Relaxed crystal structures

LiMgSb (F-43m), relaxed in r2SCAN:
{"group": "F-43m", "cell": {"a": 6.632}, "sites": [["Sb", "4a", 0, 0, 0], ["Mg", "4c", 0.25, 0.25, 0.25], ["Li", "4d", 0.75, 0.75, 0.75]]}

LiMgSb (F-43m), relaxed in PBEsol:
{"group": "F-43m", "cell": {"a": 6.601}, "sites": [["Sb", "4a", 0, 0, 0], ["Mg", "4c", 0.25, 0.25, 0.25], ["Li", "4d", 0.75, 0.75, 0.75]]}

Li2MgCl4 (Imma), relaxed in r2SCAN:
{"group": "Imma", "cell": {"a": 7.321, "b": 7.405, "c": 10.416}, "sites": [["Mg", "4a", 0, 0, 0], ["Li", "4d", 0.25, 0.25, 0.75], ["Li", "4e", 0, 0.25, 0.3606], ["Cl", "8h", 0, 0.9855, 0.237], ["Cl", "8i", 0.2359, 0.25, 0.9987]]}

Li6MgCl8 (Fm-3m), relaxed in r2SCAN:
{"group": "Fm-3m", "cell": {"a": 10.268}, "sites": [["Li", "24d", 0, 0.25, 0.25], ["Mg", "4a", 0, 0, 0], ["Cl", "8c", 0.25, 0.25, 0.25], ["Cl", "24e", 0.2423, 0, 0]]}

LiMgSb (P63mc), relaxed in r2SCAN:
{"group": "P6_3mc", "cell": {"a": 4.659, "c": 7.784}, "sites": [["Sb", "2b", "1/3", "2/3", 0], ["Mg", "2b", "1/3", "2/3", 0.37], ["Li", "2a", 0, 0, 0.1063]]}

LiMgSb (P42/mmc), relaxed in r2SCAN:
{"group": "P4_2/mmc", "cell": {"a": 4.655, "c": 6.693}, "sites": [["Sb", "2c", 0, 0.5, 0], ["Mg", "2e", 0, 0, 0.25], ["Li", "2f", 0.5, 0.5, 0.25]]}
